Relaxed structures: amorphous SiO2/HfO2 with an oxide layer of 75% Li and 25% Bi

Each slab has the added oxide between SiO2 below and HfO2 above. Learned potentials melted, quenched and relaxed it. DFT then relaxed only its middle, for up to 12 steps.

A slab (Bi2Hf24Li6O102Si24), relaxed in r2SCAN:
158
Lattice="10.5 0 0 0 10.5 0 0 0 28" pbc="T T F"
O 7.487 4.775 5.275
O 4.785 4.361 5.384
O 6.222 2.207 5.547
O 2.153 3.563 5.744
O 9.976 4.324 5.709
O 9.567 6.902 5.74
Si 6.265 3.812 5.833
O 0.274 1.742 6.034
Si 8.825 5.439 6.038
O 1.538 8.068 5.96
O 9.984 9.557 6.129
O 6.051 10.086 6.107
O 8.296 1.01 6.201
Si 0.625 3.317 6.279
Si 3.409 4.463 6.267
O 2.889 5.972 6.289
O 4.306 8.141 6.364
Si 6.728 1.001 6.531
Si 10.488 8.053 6.478
Si 9.77 0.587 6.622
Si 2.859 7.511 6.729
Si 5.507 8.925 7.11
O 6.395 3.799 7.454
O 8.242 5.737 7.524
O 6.797 7.999 7.548
O 0.604 3.731 7.833
O 3.838 4.085 7.801
O 0.049 7.833 8.13
O 9.853 0.628 8.229
O 6.477 1.127 8.159
Si 7.15 6.618 8.342
O 2.609 7.785 8.313
O 4.895 9.647 8.429
Si 5.287 4.387 8.463
O 5.663 5.964 8.529
Si 1.266 8.226 9.079
O 1.506 9.837 9.213
Li 8.157 1.823 9.285
Si 0.46 0.566 9.435
Si 0.68 3.344 9.402
O 1.399 1.866 9.469
Si 5.924 0.013 9.563
O 7.465 6.932 9.881
O 9.691 3.13 9.961
O 5.199 3.871 9.978
Li 3.484 9.678 10.001
O 7.529 10.469 10.121
O 5.043 1.239 10.225
O 1.548 4.378 10.291
Li 5.557 7.189 10.515
O 0.994 7.574 10.476
O 10.081 0.342 10.737
O 7.303 2.604 10.748
Si 5.722 2.58 10.845
O 5.371 9.34 10.751
O 9.589 5.828 10.907
Si 8.566 7.012 11.111
O 8.976 8.554 11.129
Si 8.696 10.134 11.236
Bi 8.844 3.93 11.785
Si 1.664 4.558 11.902
O 2.76 8.712 11.906
Si 1.555 7.663 11.989
O 4.949 6.951 12.227
O 2.017 6.112 12.29
O 5.282 2.648 12.4
O 3.057 3.884 12.383
O 7.767 6.673 12.493
Hf 4.741 8.797 12.586
O 8.608 0.148 12.747
O 0.466 3.858 12.706
Li 3.808 5.781 12.854
O 0.368 7.98 13.035
Si 4.144 3.214 13.373
O 6.528 8.782 13.712
Si 7.35 7.419 13.87
O 8.837 2.97 14.058
O 4.755 4.501 14.156
O 4.028 9.795 14.203
O 3.532 2.086 14.331
Hf 8.802 1.056 14.498
O 10.347 5.791 14.466
Si 10.343 7.389 14.477
O 6.859 1.142 14.687
O 8.748 7.856 14.677
O 6.539 6.372 14.81
Hf 10.366 3.886 15.007
O 0.395 1.712 15.067
O 3.854 6.728 15.127
Si 5.123 5.69 15.2
Hf 5.225 0.356 15.297
O 0.847 7.995 15.571
Hf 2.219 1.764 15.886
Li 7.654 9.072 15.921
O 1.669 3.728 16.138
O 8.803 0.024 16.339
Hf 2.607 7.586 16.426
O 9.227 4.202 16.57
O 5.871 9.527 16.614
O 4.433 1.581 16.669
O 5.293 5.072 16.676
O 2.119 10.297 16.719
O 1.879 6.095 17.324
O 4.097 7.519 17.921
O 2.196 2.178 18.038
O 7.378 2.133 18.096
Hf 8.777 0.506 18.225
Hf 1.789 4.305 18.165
O 9.932 2.073 18.304
Hf 8.789 3.699 18.385
Hf 5.341 5.841 18.465
Hf 5.428 8.974 18.456
Hf 1.826 0.32 18.56
Bi 5.313 2.082 18.566
O 6.637 7.392 18.583
O 0.016 4.709 19.04
O 3.631 4.735 19.015
O 6.998 4.733 19.026
O 10.489 10.08 19.021
O 3.704 10.193 19.06
O 7.008 10.185 19.064
Li 8.363 7.321 19.364
O 1.793 3.411 20.694
O 5.295 3.408 20.692
O 8.79 3.41 20.691
O 1.797 8.661 20.698
O 5.29 8.659 20.691
O 8.792 8.659 20.694
O 1.792 0.689 20.89
O 5.29 0.687 20.89
O 8.792 0.686 20.888
O 1.793 5.939 20.888
O 5.293 5.937 20.886
O 8.793 5.938 20.888
Hf 0.042 4.826 21.176
Hf 3.542 4.825 21.174
Hf 7.042 4.825 21.175
Hf 0.042 10.076 21.179
Hf 3.541 10.074 21.18
Hf 7.04 10.075 21.176
Hf 1.792 2.162 22.278
Hf 5.292 2.162 22.279
Hf 8.791 2.163 22.276
Hf 1.794 7.41 22.28
Hf 5.293 7.411 22.276
Hf 8.793 7.411 22.279
O 0.039 3.458 22.649
O 3.543 3.457 22.65
O 0.041 1.017 22.703
O 3.54 1.015 22.705
O 7.042 1.016 22.701
O 7.042 3.459 22.652
O 0.043 6.265 22.703
O 3.544 6.264 22.701
O 7.043 6.266 22.7
O 0.041 8.707 22.654
O 3.546 8.706 22.656
O 7.04 8.708 22.651

A slab (Bi2Hf24Li6O102Si24), relaxed in r2SCAN:
158
Lattice="10.5 0 0 0 10.5 0 0 0 28" pbc="T T F"
O 8.751 1.072 5.209
O 0.899 1.515 5.325
O 9.747 3.645 5.416
O 7.981 8.925 5.486
O 6.188 0.344 5.686
O 3.649 1.097 5.74
O 9.071 6.394 5.693
Si 9.928 2.061 5.796
Si 7.746 10.481 5.926
O 7.373 4.471 6.065
Si 8.949 4.845 6.198
Si 2.13 1.106 6.324
Si 8.864 7.868 6.368
O 10.311 8.581 6.447
Si 5.07 1.144 6.539
O 5.533 2.681 6.705
O 1.906 10.106 6.901
Si 6.373 3.944 7.215
O 9.815 1.931 7.425
O 8.029 0.079 7.532
O 2.064 2.247 7.457
O 5.334 5.141 7.556
Si 0.784 9.171 7.584
O 9.45 4.824 7.755
O 8.181 7.773 7.853
O 4.922 0.519 8.039
O 1.421 7.861 8.269
Si 9.256 0.728 8.364
O 7.304 3.575 8.509
O 10.433 10.126 8.596
O 3.167 4.187 8.706
Si 4.35 5.271 8.825
Si 2.384 2.801 8.921
O 3.718 6.763 8.904
Si 8.478 4.59 9.036
Si 2.133 6.974 9.41
O 1.139 5.66 9.518
Si 7.99 7.557 9.476
Si 4.531 0.639 9.598
O 7.844 5.956 9.581
O 8.614 1.312 9.704
O 3.455 1.872 9.735
O 1.093 3.031 9.849
O 3.678 9.88 10.091
O 5.11 4.791 10.182
O 9.265 8.24 10.231
O 9.421 4.149 10.257
O 6.667 8.024 10.335
Si 0.498 4.48 10.403
O 5.958 0.828 10.454
Si 7.543 0.987 10.877
O 2.162 7.544 10.897
Li 1.101 1.501 11.165
O 0.433 10.239 11.321
Si 9.631 9.321 11.432
O 8.21 10.196 11.614
Si 4.894 4.886 11.784
O 7.636 2.232 11.906
Si 6.102 7.784 11.874
Bi 2.794 9.233 11.861
O 0.76 4.725 11.975
O 3.342 4.941 12.209
O 5.595 6.273 12.178
O 4.974 8.853 12.266
O 2.06 2.562 12.371
O 5.504 3.606 12.583
Si 2.074 4.1 12.78
O 9.808 8.427 12.804
Li 5.265 0.069 13.046
O 7.283 7.905 12.985
Si 6.764 2.782 13.181
Li 2.386 1.516 13.723
Si 8.621 8.08 13.838
O 3.683 0.353 13.954
O 6.352 1.41 14.009
Bi 9.831 2.912 14.021
O 7.711 3.751 14.046
O 1.832 4.345 14.374
O 8.881 6.928 14.931
O 8.481 9.33 14.912
O 1.177 1.832 14.993
Li 7.809 5.286 15.25
O 8.861 1.5 15.415
Si 3.869 10.47 15.473
Hf 7.182 0.294 15.569
O 5.321 9.661 15.614
Li 0.045 0.516 15.709
O 9.977 4.008 15.845
O 2.688 9.525 16.062
Hf 1.556 3.41 16.168
O 3.965 1.24 16.573
O 3.583 3.98 16.77
O 7.045 6.824 16.837
Hf 8.841 8.026 16.752
O 7.017 4.096 16.933
O 6.878 1.597 17.029
O 0.19 7.011 16.952
O 3.601 7.142 17.093
O 0.211 2.074 17.248
Hf 8.718 2.769 17.22
O 10.326 9.576 17.176
Hf 5.289 2.995 17.316
Hf 5.517 8.227 17.311
O 7.362 9.395 17.25
Hf 1.749 8.299 17.35
O 1.552 4.605 17.986
Hf 3.44 5.536 18.332
O 8.958 4.451 18.478
Hf 7.071 5.574 18.461
Hf 0.012 5.746 18.547
O 4.917 9.625 18.482
Hf 3.546 0.521 18.569
Hf 0.244 0.613 18.559
O 5.234 4.55 18.644
Li 6.931 0.325 18.698
O 1.914 9.721 18.701
O 8.793 7.062 18.808
O 8.888 1.56 18.893
O 5.507 7.011 18.945
O 1.921 1.742 19.019
O 5.055 1.898 18.959
O 1.823 6.952 18.986
O 0.077 0.574 20.617
O 3.578 0.569 20.614
O 7.082 0.568 20.615
O 0.085 5.824 20.622
O 3.576 5.817 20.619
O 7.078 5.818 20.617
O 0.08 3.102 20.808
O 3.579 3.095 20.811
O 7.081 3.094 20.811
O 3.579 8.344 20.813
O 7.081 8.344 20.812
O 0.081 8.35 20.811
Hf 1.827 1.983 21.097
Hf 5.329 1.981 21.099
Hf 8.831 1.982 21.1
Hf 1.829 7.231 21.105
Hf 5.329 7.231 21.102
Hf 8.832 7.233 21.101
Hf 0.081 4.568 22.203
Hf 3.579 4.566 22.202
Hf 7.08 4.566 22.2
Hf 0.081 9.82 22.201
Hf 3.581 9.818 22.199
Hf 7.082 9.817 22.2
O 1.828 0.612 22.57
O 5.329 0.61 22.571
O 8.828 0.611 22.575
O 1.828 3.418 22.626
O 5.33 3.418 22.625
O 8.832 3.419 22.628
O 1.83 5.861 22.582
O 5.328 5.859 22.575
O 8.827 5.86 22.572
O 1.83 8.671 22.629
O 5.33 8.669 22.625
O 8.831 8.669 22.628

A slab (Bi2Hf24Li6O102Si24), relaxed in r2SCAN:
158
Lattice="10.5 0 0 0 10.5 0 0 0 29" pbc="T T F"
O 8.5 3.417 5.34
O 6.526 1.433 5.859
Si 7.221 2.867 6.26
O 3.839 0.305 6.428
O 5.876 3.805 6.473
Si 9.366 3.855 6.73
Si 5.399 0.698 6.825
O 9.153 5.465 6.882
O 0.466 3.497 6.95
O 6.089 9.77 7.093
O 1.533 9.385 7.28
Si 2.679 0.043 7.576
O 8.234 2.994 7.612
O 3.312 3.668 7.573
O 7.688 7.738 7.67
O 1.906 1.447 7.808
Si 4.943 3.433 7.784
Si 1.785 3.06 7.875
O 5.182 1.82 8.015
Si 8.811 6.591 8.003
O 10.291 7.312 8.195
Si 6.584 8.789 8.26
Si 1.046 8.331 8.459
O 2.461 7.602 8.902
O 5.242 8.067 8.883
O 3.459 9.999 8.922
O 5.672 4.279 8.963
O 8.081 5.749 9.201
O 7.314 9.8 9.309
O 1.367 3.552 9.371
Si 3.756 8.474 9.454
O 0.505 9.265 9.672
Si 6.759 5.081 9.911
O 0.472 1.284 10.495
Si 1.391 2.603 10.715
O 5.894 6.229 10.707
Si 7.544 9.846 10.892
Si 0.142 10.25 10.87
O 2.908 2.12 11.098
O 3.711 8.561 11.062
O 7.366 4.26 11.225
O 9.077 10.089 11.239
O 6.635 0.537 11.444
O 1.695 6.025 11.45
O 7.032 8.469 11.598
Li 3.443 5.691 11.738
O 0.795 3.484 11.915
Si 6.277 7.11 12.025
O 9.639 5.432 12.198
O 0.94 9.75 12.153
Si 0.761 5.099 12.272
Li 5.917 3.641 12.448
O 4.075 4.116 12.369
Si 3.634 2.601 12.493
Si 8.178 4.914 12.556
Si 3.951 8.657 12.669
Si 5.946 0.58 12.903
O 5.147 1.982 12.854
O 7.345 6.3 12.934
O 4.913 7.337 12.88
O 4.833 9.934 13.065
O 2.746 1.871 13.647
O 2.659 8.674 13.631
Si 1.142 9.315 13.684
O 7.934 3.906 13.775
O 1.089 5.165 13.878
O 7.113 0.513 13.997
Li 8.741 7.971 14.013
O 0.079 8.364 14.409
O 0.925 0.246 14.526
Si 1.815 1.574 14.929
O 3.383 4.077 15.047
Si 1.845 4.472 15.129
O 1.005 3 15.239
O 7.582 8.727 15.281
Si 7.298 10.293 15.492
Li 0.261 6.788 15.66
Li 10.096 9.75 15.729
Bi 5.164 3.417 15.806
Bi 8.972 3.751 15.797
Li 7.188 6.905 15.982
O 9.008 5.804 16.068
O 8.629 0.492 16.217
O 5.97 0.344 16.253
O 2.5 1.122 16.291
O 5.701 5.37 16.328
O 1.633 5.569 16.266
O 4.578 2.347 17.594
O 7.727 3.963 17.694
O 0.256 9.709 17.815
O 0.184 7.034 17.942
O 3.623 7.159 17.913
O 0.21 1.738 17.97
O 0.129 4.463 18.042
O 7.185 6.904 17.99
Hf 1.887 0.533 18.101
O 3.64 4.643 18.094
O 3.71 9.985 18.066
Hf 9.124 0.438 18.24
Hf 5.434 0.491 18.175
Hf 5.245 5.98 18.184
Hf 1.926 5.836 18.279
Hf 9.011 5.871 18.254
O 7.265 9.961 18.274
O 2.246 2.06 19.381
Hf 3.921 3.208 19.432
O 8.829 1.993 19.53
Hf 0.285 3.15 19.475
Hf 0.239 8.4 19.514
Hf 7.182 8.384 19.544
Hf 3.677 8.497 19.513
O 5.731 1.985 19.649
Hf 7.304 3.272 19.561
O 8.96 7.313 19.748
O 5.412 7.356 19.737
O 5.597 4.613 19.814
O 1.957 7.291 19.783
O 1.907 9.839 19.911
O 1.906 4.53 19.953
O 8.953 4.6 19.978
O 5.421 9.815 19.973
O 9.157 9.819 19.96
O 0.249 3.436 21.622
O 3.747 3.428 21.623
O 7.243 3.432 21.626
O 0.248 8.686 21.623
O 3.748 8.68 21.614
O 7.248 8.684 21.619
O 0.249 0.712 21.809
O 3.749 0.707 21.817
O 7.25 0.711 21.812
O 0.247 5.963 21.82
O 3.748 5.954 21.811
O 7.249 5.959 21.813
Hf 1.995 4.844 22.105
Hf 5.498 4.839 22.105
Hf 8.999 4.846 22.107
Hf 1.998 10.094 22.101
Hf 5.5 10.094 22.101
Hf 8.999 10.095 22.101
Hf 0.25 2.179 23.203
Hf 3.749 2.177 23.208
Hf 7.249 2.177 23.207
Hf 0.249 7.433 23.208
Hf 3.749 7.428 23.198
Hf 7.249 7.43 23.202
O 1.997 1.029 23.63
O 5.501 1.03 23.629
O 8.999 1.029 23.629
O 1.994 3.471 23.58
O 5.494 3.472 23.584
O 9 3.471 23.577
O 2 6.282 23.631
O 5.498 6.281 23.625
O 8.996 6.283 23.636
O 2.001 8.723 23.574
O 5.497 8.722 23.573
O 8.998 8.725 23.575

A slab (Bi2Hf24Li6O102Si24), relaxed in r2SCAN:
158
Lattice="10.5 0 0 0 10.5 0 0 0 28" pbc="T T F"
O 1.021 2.878 5.297
O 8.848 3.365 5.277
O 9.662 0.844 5.427
O 8.934 8.699 5.424
O 3.728 3.622 5.462
O 1.872 5.429 5.483
O 8.555 5.945 5.506
O 5.6 1.878 5.765
Si 10.038 2.383 5.816
O 6.349 4.383 5.758
Si 2.183 3.877 5.892
Si 7.954 4.515 6.023
O 3.03 7.819 6.111
Si 5.149 3.364 6.21
Si 9.135 7.288 6.225
Si 8.817 10.15 6.159
O 4.617 9.996 6.279
O 7.244 10.468 6.276
Si 1.817 6.752 6.439
O 0.26 7.228 6.403
Si 5.798 0.552 6.655
Si 4.233 8.568 6.946
O 5.679 7.827 7.141
O 10.024 2.492 7.444
O 2.139 3.711 7.513
O 8.171 4.303 7.638
O 8.223 7.359 7.584
O 9.385 9.998 7.66
O 4.959 3.397 7.838
O 2.187 6.271 7.95
O 5.723 0.973 8.237
Si 6.803 7.678 8.31
Si 9.48 3.697 8.386
O 0.044 4.913 8.489
Si 1.66 4.864 8.545
O 3.749 8.803 8.46
O 1.15 9.013 8.457
Si 10.202 9.527 8.941
Si 5.148 2.31 9.052
O 6.464 6.367 9.261
O 6.739 8.961 9.293
Si 2.477 8.848 9.46
O 3.676 2.266 9.822
O 9.317 3.012 9.777
O 9.468 8.275 9.799
O 2.31 4.546 9.956
O 6.391 2.699 10.06
Li 9.987 6.423 10.086
O 10.214 10.443 10.307
O 2.247 7.51 10.362
O 2.797 10.009 10.566
Si 2.626 3.177 10.796
Si 6.014 6.224 10.821
Si 6.583 9.093 10.915
O 4.415 6.233 11.016
O 1.033 2.75 11.24
Si 10.002 3.486 11.19
Si 9.448 9.245 11.198
O 10.073 5.059 11.302
O 5.315 9.973 11.36
Si 7.035 3.209 11.484
O 6.571 4.835 11.527
O 6.598 7.575 11.531
O 7.921 9.833 11.48
Si 3.117 6.995 11.671
Si 3.755 9.891 11.912
O 8.608 2.938 11.996
O 3.498 3.467 12.085
O 10.034 8.423 12.393
O 3.579 8.354 12.467
O 6.235 2.495 12.682
Li 0.338 5.979 12.688
O 2.21 6.145 12.657
Li 7.615 0.966 13.009
O 3.444 0.34 13.147
Hf 4.969 3.987 13.428
O 4.51 5.943 13.854
O 8.756 0.048 14.173
O 0.618 4.867 14.189
Bi 2.204 1.832 14.381
Bi 8.943 8.45 14.547
O 6.498 4.531 14.646
O 3.543 3.648 14.732
Hf 2.568 5.588 14.666
Li 2.858 8.889 14.698
O 6.964 7.736 14.847
O 1.066 0.042 15.227
Hf 5.879 6.223 15.422
O 1.925 7.346 15.356
O 0.136 2.675 15.465
Si 0.132 4.309 15.639
Li 7.623 3.723 15.833
Hf 9.586 0.89 15.86
O 9.195 4.732 16.255
O 7.958 1.927 16.43
O 4.013 5.871 16.443
O 2.978 1.62 16.473
O 1.382 4.949 16.518
O 8.983 9.449 16.489
O 3.476 9.164 16.724
Hf 1.858 10.425 17.098
O 6.688 5.561 17.222
Hf 1.612 6.941 17.299
O 0.116 0.809 17.654
O 10.139 6.796 17.654
O 0.966 8.799 17.916
O 5.602 3.243 17.997
O 5.529 0.568 18.13
Hf 8.533 5.543 18.053
Hf 7.179 1.863 18.218
Hf 3.972 2.162 18.211
Hf 4.685 5.612 18.317
O 5.425 7.492 18.304
Hf 9.448 8.857 18.314
Hf 4.607 9.244 18.339
O 8.189 0.179 18.832
O 2.988 0.3 18.827
O 8.208 3.656 18.793
O 3.133 3.854 18.804
O 2.959 6.959 18.777
O 8.12 7.4 18.84
Li 0.162 2.012 19.023
O 4.244 2.013 20.448
O 9.491 2.01 20.428
O 4.242 5.512 20.447
O 9.491 5.505 20.432
O 4.244 9.007 20.446
O 9.492 9.011 20.43
O 1.716 2.009 20.635
O 6.962 2.006 20.632
O 1.717 5.506 20.638
O 6.962 5.508 20.625
O 1.718 9.011 20.637
O 6.963 9.006 20.622
Hf 2.832 0.26 20.93
Hf 8.08 0.257 20.909
Hf 2.833 3.757 20.933
Hf 8.08 3.758 20.91
Hf 2.834 7.259 20.93
Hf 8.082 7.257 20.91
Hf 0.239 2.007 22.018
Hf 5.498 2.006 22.029
Hf 0.243 5.504 22.02
Hf 5.499 5.507 22.027
Hf 0.243 9.008 22.018
Hf 5.5 9.005 22.025
O 4.203 0.26 22.401
O 6.646 0.251 22.443
O 9.447 0.263 22.384
O 4.204 3.761 22.407
O 6.647 3.758 22.443
O 9.449 3.757 22.385
O 1.389 7.257 22.447
O 4.203 7.259 22.406
O 6.647 7.257 22.441
O 9.45 7.258 22.384
O 1.388 0.258 22.451
O 1.391 3.755 22.454

A slab (Bi2Hf24Li6O102Si24), relaxed in r2SCAN:
158
Lattice="10.5 0 0 0 10.5 0 0 0 28" pbc="T T F"
O 0.013 8.662 5.142
O 0.058 4.29 5.15
O 8.322 10.027 5.221
O 9.067 2.102 5.258
O 1.52 6.485 5.393
O 8.272 7.332 5.416
O 6.614 1.457 5.54
O 2.605 4.09 5.515
O 2.578 8.879 5.482
O 8.034 4.657 5.612
Si 9.26 3.594 5.819
Si 9.034 8.709 5.791
Si 8.101 0.973 5.895
Si 1.323 4.971 5.89
Si 1.286 8.006 5.87
O 4.821 10.1 5.905
O 4.25 2.17 5.999
O 4.728 7.453 6.036
O 4.949 4.838 6.338
Si 3.943 8.838 6.332
Si 5.319 1.043 6.395
Si 3.852 3.66 6.427
Si 8.076 6.075 6.419
Si 5.199 6.271 7.042
O 6.773 6.34 7.303
O 9.481 3.463 7.436
O 9.126 8.83 7.416
O 8.233 0.871 7.517
O 1.112 4.947 7.518
O 9.29 6.03 7.501
O 1.049 8.034 7.483
O 3.565 8.89 7.911
O 5.707 0.946 7.985
O 3.523 3.583 7.987
Si 10.117 4.784 8.14
Si 10.39 8.672 8.419
O 4.507 6.543 8.489
Si 7.152 0.854 8.736
O 1.491 1.993 8.764
O 0.332 10.118 8.997
Si 3.925 7.892 9.149
Si 2.897 2.806 9.273
O 7.293 10.037 9.622
O 7.396 2.15 9.662
O 10.114 4.798 9.713
O 10.025 7.759 9.69
Si 0.705 0.979 9.775
O 5.012 8.731 10.01
O 3.888 1.98 10.166
O 2.232 3.98 10.229
O 2.865 7.415 10.27
O 7.405 7.589 10.334
O 9.847 1.609 10.462
Si 6.51 8.923 10.468
Si 8.399 2.211 10.931
Si 8.945 7.615 10.856
O 1.603 0.585 11.098
Si 9.707 4.827 11.26
O 8.57 3.73 11.455
Li 4.754 1.693 11.683
O 9.173 6.272 11.684
Si 2.046 4.147 11.793
Si 2.825 7.06 11.871
O 9.003 8.903 11.879
O 6.44 9.418 12.041
O 7.677 1.466 12.147
O 0.51 4.557 12.176
O 2.939 5.423 12.278
O 1.295 7.412 12.305
Si 2.135 1.087 12.556
O 2.194 2.764 12.671
Li 4.548 9.507 12.727
Li 10.17 10.13 12.727
O 3.855 7.803 12.827
Si 7.76 9.111 12.988
O 3.597 0.643 13.083
O 0.988 0.578 13.601
O 7.496 7.649 13.627
O 8.341 10.191 14.021
Hf 7.475 1.688 14.132
Hf 0.855 6.851 14.12
O 6.291 3.355 14.197
Li 0.918 2.485 14.361
O 9.367 2.646 14.397
O 9.794 5.768 14.497
O 5.82 0.592 14.552
O 0.024 8.526 14.637
Hf 4.105 0.757 15.438
Bi 4.413 7.225 15.358
Bi 8.346 7.526 15.494
O 2.179 6.506 15.624
O 2.907 9.482 15.572
Hf 0.941 10.113 15.595
Hf 9.476 4.104 15.661
O 2.023 1.451 15.83
Hf 5.982 3.775 16.042
O 0.989 3.924 16.016
O 6.473 8.559 15.967
O 7.74 5.178 16.176
O 7.501 2.305 16.27
O 4.854 5.396 16.35
O 4.589 2.417 16.515
O 10.167 0.775 16.866
O 1.004 9.034 17.248
O 10.085 5.984 17.269
O 4.544 10.335 17.287
Hf 1.493 5.624 17.356
Hf 1.114 2.291 17.454
O 4.332 7.776 17.525
O 9.653 3.222 17.63
Hf 8.523 1.481 17.736
Hf 6.04 8.961 17.825
Hf 2.832 9.139 17.888
Li 4.207 1.48 18.142
Hf 8.288 5.72 18.179
Li 5.093 6.115 18.248
O 6.98 7.147 18.165
O 7.049 0.14 18.33
O 2.29 0.772 18.426
O 2.084 3.915 18.41
O 7.046 4.155 18.547
O 2.117 7.005 18.71
O 8.459 1.65 19.729
O 0.57 2.016 19.799
O 3.451 9.501 19.858
O 0.316 5.291 20.012
O 8.545 6.345 20.061
O 8.717 9.176 20.116
O 5.129 5.559 20.177
O 6.033 8.933 20.258
Hf 1.636 3.728 20.423
Hf 6.62 4.04 20.443
Hf 7.062 0.279 20.526
Hf 1.922 0.383 20.458
O 5.926 2.119 20.598
Hf 1.528 6.989 20.68
O 1.07 8.958 20.794
O 2.949 2.279 20.95
Hf 7.2 7.462 21.205
Hf 9.62 1.964 21.368
O 2.564 5.184 21.429
O 8.253 3.459 21.49
Hf 9.409 5.272 21.585
Hf 4.408 9.099 21.661
Hf 9.793 9.242 21.827
O 7.13 5.535 21.892
O 3.111 7.512 21.887
O 8.442 0.42 22.034
O 0.441 0.514 21.979
Hf 4.535 1.869 22.031
O 0.216 3.652 22.011
Hf 4.418 5.772 21.992
O 10.492 6.932 22.071
O 3.213 0.161 22.191
O 5.726 0.18 22.151
O 5.497 7.485 22.425
O 4.866 3.819 22.506
O 8.259 8.22 22.598

A slab (Bi2Hf24Li6O102Si24), relaxed in r2SCAN:
158
Lattice="10.5 0 0 0 10.5 0 0 0 28" pbc="T T F"
O 4.976 3.59 5.259
O 7.311 4.863 5.31
O 5.118 6.359 5.319
O 6.064 8.851 5.371
O 5.819 0.955 5.46
O 8.28 0.032 5.591
O 0.345 1.408 5.637
O 8.697 2.614 5.565
O 3.318 1.573 5.737
Si 5.746 4.946 5.775
Si 4.845 2.131 6.011
Si 5.002 7.804 6.049
O 3.46 8.271 5.974
Si 6.719 10.214 5.996
Si 9.296 1.217 6.141
Si 8.514 4.124 6.123
O 9.864 5.05 6.068
Si 1.825 1.175 6.315
O 1.703 10.051 6.321
O 1.164 7.209 6.526
Si 2.095 8.552 6.801
Si 0.31 5.913 7.1
O 5.679 4.941 7.408
O 5.481 2.404 7.521
O 1.847 2.175 7.603
O 7.958 3.794 7.619
O 5.318 7.782 7.649
O 6.62 9.999 7.633
O 9.252 0.925 7.77
O 1.253 4.799 7.832
Si 6.4 3.652 8.092
O 9.771 6.56 8.125
O 2.117 8.838 8.399
Si 1.799 3.466 8.581
Si 5.643 9.071 8.582
O 8.858 8.914 8.799
O 4.357 10.012 8.9
Si 8.745 0.096 9.194
O 3.279 3.57 9.326
Si 9.51 7.56 9.415
O 7.424 1.147 9.476
Si 2.886 9.705 9.504
O 6.488 3.615 9.689
O 2.247 0.656 9.8
O 0.84 2.918 9.814
O 10.087 0.572 10.027
O 6.216 8.592 9.973
O 0.442 7.62 10.186
Si 0.906 1.377 10.345
Si 6.706 2.189 10.444
O 8.394 7.253 10.614
Si 3.949 3.172 10.762
O 2.756 8.815 10.845
O 5.093 1.948 10.859
O 8.262 9.918 10.943
Si 7.441 8.553 11.025
O 2.494 6.216 11.212
Si 1.673 7.64 11.235
O 4.52 4.493 11.488
O 7.591 2.378 11.786
O 2.826 2.7 11.818
O 4.958 6.955 11.928
Li 9.389 0.438 11.971
O 0.889 1.129 11.995
Si 3.821 5.835 12.085
O 6.775 8.604 12.526
Li 4.857 0.847 12.624
O 1.185 7.892 12.728
Si 2.089 1.769 12.925
Si 5.708 7.579 13.222
Si 7.612 2.15 13.407
O 3.185 0.841 13.629
O 8.764 1.041 13.743
O 3.448 5.65 13.663
O 6.08 1.803 13.815
O 1.241 2.816 13.884
Li 1.711 4.779 13.992
O 6.634 6.519 13.989
O 8.457 3.431 14.079
O 4.57 8.104 14.249
O 9.617 6.249 14.302
Bi 10.342 8.202 14.277
Bi 4.51 3.121 14.764
Hf 7.919 5.325 14.774
Hf 10.147 2.127 14.872
Li 3.659 9.705 14.875
O 6.206 4.14 15.236
O 0.562 0.547 15.394
O 1.545 7.737 15.496
Hf 3.415 6.802 15.569
O 2.267 4.871 15.753
O 7.764 5.394 16.721
O 3.961 8.653 16.677
O 4.772 2.634 16.823
O 10.408 2.834 16.767
O 4.773 5.912 16.86
O 9.995 9.191 16.928
O 10.215 5.951 17.106
O 7.679 2.328 17.2
Hf 6.466 3.881 17.325
Hf 1.108 4.516 17.323
Hf 0.695 0.276 17.399
Li 5.935 7.482 17.491
Hf 0.666 7.711 17.502
O 2.52 1.1 17.702
O 2.26 6.446 17.786
O 1.766 9.251 18.297
O 7.495 7.482 18.452
Hf 3.751 9.39 18.501
Hf 3.796 2.295 18.566
Hf 9.042 2.65 18.618
O 2.598 3.98 18.551
Hf 8.674 6.019 18.607
Hf 3.868 5.724 18.658
O 10.086 0.882 18.93
Li 8.643 8.911 18.888
O 5.096 4.056 19.018
O 7.711 4.199 18.955
O 4.822 0.558 19.053
O 10.332 4.14 19.071
O 4.646 7.627 19.083
O 10.132 7.49 19.175
O 8.963 2.36 20.75
O 3.715 5.857 20.745
O 8.962 5.862 20.745
O 3.712 9.373 20.743
O 8.961 9.372 20.742
O 3.712 2.364 20.751
O 0.988 2.362 20.949
O 6.238 2.359 20.939
O 0.985 5.859 20.943
O 6.236 5.855 20.946
O 0.986 9.364 20.939
O 6.235 9.358 20.943
Hf 5.119 0.609 21.231
Hf 10.369 0.612 21.234
Hf 5.12 4.106 21.236
Hf 10.371 4.109 21.237
Hf 5.125 7.607 21.233
Hf 10.373 7.612 21.229
Hf 2.456 2.36 22.337
Hf 7.703 2.356 22.332
Hf 2.458 5.859 22.328
Hf 7.708 5.856 22.331
Hf 2.456 9.364 22.327
Hf 7.708 9.361 22.328
O 3.746 0.612 22.705
O 8.995 0.608 22.706
O 3.748 4.111 22.709
O 8.995 4.111 22.705
O 3.749 7.613 22.698
O 9 7.613 22.699
O 1.304 0.609 22.761
O 6.552 0.609 22.757
O 1.307 4.113 22.763
O 6.555 4.104 22.761
O 1.31 7.612 22.751
O 6.561 7.607 22.757
